Relaxed structures from a DFT study of the etch step (*O)2Si(OH)2 + HF(g) → (*O)SiF(OH)2 + *OH (HF breaking the Si-O back bond, with a neighbouring group of the surface as the proton's relay) on amorphous SiO2 with 4.1 OH per nm²

They can include metastable forms and reference structures, such as a clean host or a free molecule. Learned potentials proposed many of the starting structures, and made any amorphous part.

A slab (FH13O60Si29), relaxed in r2SCAN+rVV10 with the first 34 atoms held:
103
Lattice="12.0481 0 0 -0.1842 12.0409 0 0 0 25" pbc="T T F"
H 6.495 8.504 6
H 1.397 2.37 6.221
H 5.891 4.253 6.189
H 11.44 11.547 6.235
O 0.269 11.591 6.618
O 0.771 2.226 6.933
O 8.161 3.645 7.092
H 10.633 4.226 7.212
Si 6.606 3.958 7.436
Si 6.571 8.685 7.449
Si 0.771 0.764 7.654
O 7.192 10.182 7.744
H 2.94 4.14 7.884
Si 9.444 3.98 8.027
O 5.941 2.668 8.148
O 7.549 7.546 8.092
O 5.076 8.57 8.086
O 2.237 0.405 8.21
O 6.488 5.182 8.481
O 9.145 0.083 8.704
O 11.695 0.874 8.784
O 9.067 5.368 8.81
O 3.884 10.753 8.875
O 9.703 2.679 8.951
Si 7.654 6.183 8.968
Si 7.948 10.878 9.001
Si 3.326 0.06 9.347
Si 10.2 1.178 9.301
Si 4.285 9.267 9.312
O 8.806 9.659 9.647
O 2.968 8.441 9.835
O 6.863 11.426 10.101
O 5.329 9.28 10.562
O 2.308 11.819 10.685
Si 3.01 4.3 9.334
O 3.016 5.895 9.463
O 4.472 1.164 9.662
Si 5.365 2.515 9.67
O 4.377 3.742 9.99
O 1.796 3.62 10.172
O 7.305 6.438 10.525
Si 2.853 7.023 10.577
O 6.522 2.632 10.821
O 10.326 1.071 10.902
Si 9.208 9.453 11.207
O 1.408 6.794 11.281
O 11.704 3.25 11.543
O 10.708 9.95 11.476
O 4.137 7.033 11.581
Si 1.269 3.317 11.675
O 9.003 7.936 11.707
Si 7.11 11.458 11.716
O 9.038 3.148 11.823
Si 10.446 2.32 11.933
Si 4.952 8.413 11.913
Si 7.593 2.419 12.025
Si 7.644 7.091 11.959
Si 2.009 0.292 12.135
O 7.925 0.848 12.065
O 8.209 10.354 12.087
O 1.941 1.927 12.216
O 0.335 11.78 12.331
O 6.405 8.019 12.49
O 1.604 4.582 12.672
Si 1.138 6.147 12.747
O 3.946 9.264 12.841
Si 11.455 10.553 12.774
O 5.883 11.253 12.751
O 7.838 5.996 13.128
O 11.654 6.244 13.312
O 0.276 9.304 13.326
O 2.756 11.638 13.269
O 10.759 1.765 13.409
O 7.099 2.766 13.542
O 1.955 7.155 13.735
O 10.412 11.174 13.862
Si 3.369 10.293 13.953
H 5.659 4.347 14.142
Si 1.198 8.463 14.37
Si 5.977 11.238 14.41
Si 10.308 0.626 14.474
O 5.667 5.234 14.517
Si 7.111 5.942 14.588
O 9.676 7.614 14.619
Si 11.076 6.819 14.74
O 8.769 0.955 14.794
H 9.667 8.561 14.788
O 6.249 0.705 14.944
Si 7.399 1.826 14.887
O 2.294 9.509 14.891
O 7.195 10.326 14.947
O 4.563 10.682 14.94
H 7.05 9.371 14.952
F 6.813 7.41 15.125
O 0.145 7.804 15.421
H 11.261 4.748 15.612
O 8.045 5.184 15.667
H 9.005 5.352 15.724
O 10.72 5.537 15.688
O 11.211 0.757 15.811
H 7.586 3.661 16.143
O 7.348 2.713 16.209
H 10.781 1.048 16.616

A slab (FH13O60Si29), relaxed in r2SCAN+rVV10 with the first 34 atoms held:
103
Lattice="12.0481 0 0 -0.1842 12.0409 0 0 0 25" pbc="T T F"
H 6.495 8.504 6
H 1.397 2.37 6.221
H 5.891 4.253 6.189
H 11.44 11.547 6.236
O 0.269 11.59 6.618
O 0.771 2.226 6.933
O 8.161 3.645 7.092
H 10.634 4.226 7.212
Si 6.606 3.958 7.436
Si 6.571 8.685 7.449
Si 0.771 0.764 7.654
O 7.192 10.182 7.744
H 2.94 4.14 7.884
Si 9.444 3.98 8.027
O 5.941 2.668 8.148
O 7.549 7.546 8.092
O 5.076 8.57 8.086
O 2.237 0.405 8.21
O 6.488 5.182 8.481
O 9.145 0.083 8.704
O 11.695 0.874 8.784
O 9.067 5.368 8.81
O 3.884 10.753 8.875
O 9.703 2.679 8.951
Si 7.654 6.183 8.968
Si 7.948 10.878 9
Si 3.326 0.06 9.346
Si 10.2 1.178 9.301
Si 4.285 9.267 9.312
O 8.806 9.659 9.647
O 2.968 8.441 9.835
O 6.863 11.426 10.101
O 5.329 9.28 10.562
O 2.308 11.819 10.685
Si 3.01 4.298 9.331
O 3.009 5.894 9.463
O 4.472 1.165 9.661
Si 5.365 2.518 9.671
O 4.38 3.748 9.987
O 1.8 3.604 10.159
O 7.306 6.462 10.519
Si 2.847 7.022 10.576
O 6.524 2.643 10.818
O 10.333 1.086 10.902
Si 9.197 9.469 11.215
O 1.409 6.788 11.292
O 11.713 3.277 11.535
O 10.701 9.924 11.508
O 4.131 7.036 11.58
Si 1.279 3.315 11.669
Si 7.101 11.475 11.716
O 9.04 3.164 11.807
O 8.976 7.954 11.778
Si 10.454 2.345 11.926
Si 4.931 8.424 11.914
Si 7.597 2.435 12.023
Si 7.598 7.091 11.964
Si 2.001 0.284 12.136
O 7.921 0.862 12.057
O 8.199 10.369 12.087
O 1.928 1.917 12.211
O 0.335 11.754 12.331
O 6.38 8.028 12.502
O 1.667 4.57 12.656
O 5.875 11.259 12.745
Si 1.184 6.127 12.764
O 3.926 9.278 12.834
Si 11.446 10.545 12.806
O 7.814 5.996 13.123
O 2.754 11.649 13.276
O 10.773 1.797 13.399
O 11.715 6.174 13.363
O 0.27 9.294 13.355
O 7.11 2.787 13.538
H 9.586 7.792 13.544
O 1.993 7.165 13.729
O 10.4 11.197 13.866
Si 3.37 10.307 13.959
H 5.656 4.345 14.213
Si 1.219 8.457 14.38
Si 5.984 11.254 14.407
Si 10.323 0.663 14.462
O 9.755 7.595 14.478
O 5.675 5.243 14.558
Si 7.126 5.937 14.608
O 8.78 0.982 14.778
Si 11.122 6.799 14.764
O 6.245 0.727 14.922
Si 7.406 1.839 14.882
H 7.192 9.429 14.926
O 2.302 9.518 14.9
O 4.573 10.687 14.937
O 7.225 10.392 14.952
F 6.86 7.414 15.129
O 0.201 7.77 15.446
O 8.076 5.17 15.66
O 11.265 0.892 15.76
H 9.03 5.359 15.756
O 10.707 5.631 15.82
O 7.31 2.719 16.207
H 7.604 3.65 16.159
H 11.372 5.109 16.273
H 11.216 0.262 16.48
